Relaxed surfaces of Sc2Co3Ge (P63/mmc)

Miller indices refer to the conventional cell with roughly a = 5.0 Å, c = 7.8 Å. A slab's termination, or an adsorbate's site, needn't be the most stable one. Unless it was free, the lattice is the bulk crystal's, which may come from another functional.

A (10-12) slab (24 Co, 8 Ge and 16 Sc atoms, net moment 27.1 μB), relaxed in r2SCAN:
48
Lattice="4.947 0 0 0 11.8376 0 0 0 26.5545" pbc="T T F"
Sc 0 3.421 7.683
Co 1.207 0.691 8.234
Co 3.74 0.691 8.234
Sc 2.474 9.986 8.204
Co 0 6.012 8.716
Ge 0 8.423 8.69
Ge 2.474 2.66 8.786
Sc 2.474 6.964 9.339
Co 0 10.862 9.299
Co 1.218 4.478 9.84
Co 3.729 4.478 9.84
Sc 0 1.892 10.27
Sc 2.474 0.071 10.455
Co 1.285 9.317 10.786
Co 3.662 9.317 10.786
Sc 0 6.788 11.202
Co 2.474 2.901 11.389
Ge 2.474 5.389 11.817
Ge 0 11.269 11.826
Co 2.474 7.859 12.215
Sc 0 3.946 12.4
Co 1.301 1.374 12.775
Co 3.646 1.374 12.775
Sc 2.474 10.611 13.209
Sc 0 8.83 13.345
Co 1.172 6.229 13.78
Co 3.775 6.229 13.78
Sc 2.474 3.657 14.154
Co 0 11.582 14.34
Ge 0 2.214 14.738
Ge 2.474 8.171 14.729
Co 0 4.702 15.166
Sc 2.474 0.815 15.353
Co 1.189 10.123 15.769
Co 3.758 10.123 15.769
Sc 0 7.532 16.099
Sc 2.474 5.711 16.284
Co 1.256 3.125 16.715
Co 3.691 3.125 16.715
Sc 0 0.639 17.216
Co 2.474 8.579 17.255
Co 2.474 1.591 17.839
Ge 0 4.943 17.769
Ge 2.474 11.018 17.864
Co 1.267 6.912 18.321
Co 3.68 6.912 18.321
Sc 0 9.454 18.35
Sc 2.474 4.182 18.871

A (0001) slab (24 Co, 8 Ge and 16 Sc atoms, net moment 28.8 μB), relaxed in r2SCAN:
48
Lattice="4.947 0 0 0 8.5685 0 0 0 31.2353" pbc="T T F"
Ge 0 8.567 7.557
Sc 0 2.785 8.036
Sc 2.474 7.246 7.975
Co 1.303 0.771 9.495
Co 3.644 0.771 9.495
Co 2.474 2.875 9.474
Co 1.223 4.996 9.464
Co 3.724 4.996 9.464
Co 0 7.036 9.468
Sc 0 2.865 10.949
Sc 2.474 7.135 10.926
Ge 0 8.56 11.494
Ge 2.474 4.283 11.601
Sc 2.474 1.42 12.076
Sc 0 5.717 12.083
Co 0 1.467 13.578
Co 1.164 3.53 13.581
Co 3.783 3.53 13.581
Co 2.474 5.799 13.576
Co 1.283 7.831 13.575
Co 3.664 7.831 13.575
Sc 2.474 1.424 15.044
Sc 0 5.719 15.043
Ge 2.474 4.286 15.589
Ge 0 8.567 15.646
Sc 0 2.861 16.191
Sc 2.474 7.134 16.192
Co 1.309 0.755 17.654
Co 3.638 0.755 17.654
Co 2.474 2.818 17.657
Co 1.191 5.022 17.66
Co 3.756 5.022 17.66
Co 0 7.054 17.659
Sc 0 2.864 19.159
Sc 2.474 7.136 19.152
Ge 0 0.002 19.634
Ge 2.474 4.293 19.741
Sc 2.474 1.42 20.287
Sc 0 5.718 20.309
Co 1.171 3.514 21.74
Co 3.776 3.514 21.74
Co 0 1.41 21.761
Co 2.474 5.817 21.767
Co 1.251 7.857 21.771
Co 3.696 7.857 21.771
Sc 2.474 1.499 23.199
Sc 0 5.606 23.26
Ge 2.474 4.285 23.678

A (10-13) slab (30 Co, 10 Ge and 20 Sc atoms, net moment 35.5 μB), relaxed in r2SCAN with the first 20 atoms held:
60
Lattice="4.947 0 0 2.4735 15.2284 0 0 0 26.1638" pbc="T T F"
Sc 2.474 10.709 10.989
Co 3.656 13.337 11.071
Co 6.238 13.337 11.071
Sc 2.474 0.683 11.187
Co 4.947 4.544 11.82
Ge 2.474 7.997 12.046
Co 4.947 11.449 12.271
Sc 4.947 0.082 12.904
Co 1.291 2.656 13.02
Co 3.656 2.656 13.02
Sc 2.474 5.284 13.102
Ge 4.947 13.803 13.195
Sc 4.947 7.094 13.287
Co 3.765 9.721 13.369
Co 6.129 9.721 13.369
Sc 2.474 12.295 13.485
Co 2.474 0.928 14.118
Ge 4.947 4.381 14.343
Co 2.474 7.833 14.569
Sc 4.947 11.694 15.202
Ge 2.474 15.22 7.549
Co 2.474 3.382 8
Sc 4.947 7.391 8.263
Ge 2.474 5.79 8.453
Sc 4.947 14.593 8.514
Sc 2.474 12.581 8.552
Co 1.229 1.671 8.831
Co 3.718 1.671 8.831
Co 3.676 9.863 8.757
Co 6.218 9.863 8.757
Sc 4.947 4.236 8.855
Co 2.474 8.048 9.52
Ge 4.947 11.764 9.605
Co 2.474 15.042 10.043
Sc 2.474 3.691 10.57
Co 1.185 6.249 10.684
Co 3.762 6.249 10.684
Sc 4.947 8.879 10.831
Ge 4.947 2.192 10.942
Co 3.659 14.262 15.34
Co 6.235 14.262 15.34
Sc 4.947 1.678 15.399
Ge 2.474 10.165 15.421
Sc 2.474 3.501 15.564
Co 1.285 6.127 15.709
Co 3.662 6.127 15.709
Sc 4.947 8.656 15.812
Co 2.474 12.573 16.527
Ge 2.474 0.614 16.777
Co 4.947 4.32 16.869
Sc 2.474 8.115 17.54
Co 3.717 10.72 17.457
Co 6.177 10.72 17.457
Co 1.207 2.51 17.644
Co 3.74 2.51 17.644
Sc 2.474 15.1 17.776
Sc 4.947 12.967 17.86
Ge 4.947 6.592 17.96
Sc 2.474 4.979 18.135
Co 4.947 9.021 18.369

A (20-23) slab (42 Co, 14 Ge and 28 Sc atoms, net moment 49.3 μB), relaxed in r2SCAN with the first 36 atoms held:
84
Lattice="4.947 0 0 2.4735 20.7854 0 0 0 27.1484" pbc="T T F"
Co 3.656 14.904 11.281
Co 6.238 14.904 11.281
Co 2.474 4.452 11.355
Ge 2.474 6.979 11.446
Co 2.474 9.506 11.537
Co 3.765 19.84 11.611
Co 6.129 19.84 11.611
Sc 2.474 12.398 12.075
Sc 4.947 5.653 12.22
Ge 4.947 1.121 12.288
Sc 2.474 17.373 12.356
Sc 4.947 10.629 12.5
Co 1.291 3.186 12.964
Co 3.656 3.186 12.964
Co 4.947 13.521 13.039
Ge 4.947 16.047 13.13
Co 4.947 18.574 13.22
Co 1.182 8.123 13.295
Co 3.765 8.123 13.295
Sc 2.474 0.68 13.759
Sc 2.474 14.721 13.903
Sc 2.474 5.656 14.039
Ge 2.474 10.189 13.971
Sc 2.474 19.697 14.184
Co 3.765 12.254 14.648
Co 6.129 12.254 14.648
Co 4.947 1.803 14.722
Ge 4.947 4.33 14.813
Co 4.947 6.857 14.904
Co 3.656 17.191 14.978
Co 6.238 17.191 14.978
Sc 4.947 9.749 15.442
Sc 2.474 3.004 15.587
Sc 4.947 14.724 15.723
Ge 4.947 19.257 15.655
Sc 2.474 7.98 15.867
Sc 4.947 4.564 7.633
Ge 4.947 9.742 8.09
Co 4.947 7.304 8.283
Co 4.947 12.162 8.328
Co 1.204 1.851 8.568
Co 3.743 1.851 8.568
Sc 2.474 8.457 8.75
Ge 2.474 3.899 8.801
Sc 4.947 14.908 8.792
Sc 4.947 20.115 8.924
Sc 2.474 12.921 9.026
Co 1.23 5.893 9.584
Co 3.717 5.893 9.584
Ge 2.474 18.626 9.675
Co 2.474 16.164 9.757
Co 4.947 0.349 9.868
Co 3.679 10.717 9.991
Co 6.215 10.717 9.991
Sc 4.947 3.349 10.381
Ge 4.947 12.842 10.647
Sc 4.947 17.419 10.581
Sc 4.947 8.293 10.666
Sc 2.474 1.573 10.849
Co 1.185 0.547 16.352
Co 3.762 0.547 16.352
Co 2.474 10.861 16.411
Ge 2.474 13.359 16.483
Co 2.474 15.897 16.543
Co 1.254 5.523 16.684
Co 3.693 5.523 16.684
Sc 2.474 18.727 17.09
Sc 4.947 12.076 17.245
Ge 4.947 7.523 17.401
Sc 4.947 3.077 17.455
Sc 4.947 16.937 17.742
Co 1.263 9.615 17.936
Co 3.684 9.615 17.936
Co 2.474 4.142 17.98
Co 4.947 19.973 18.062
Ge 2.474 1.718 18.291
Co 3.795 14.445 18.256
Co 6.099 14.445 18.256
Sc 2.474 6.997 18.643
Sc 4.947 0.23 18.999
Sc 2.474 12.101 18.996
Ge 2.474 16.355 19.037
Co 3.69 18.572 19.417
Co 6.204 18.572 19.417
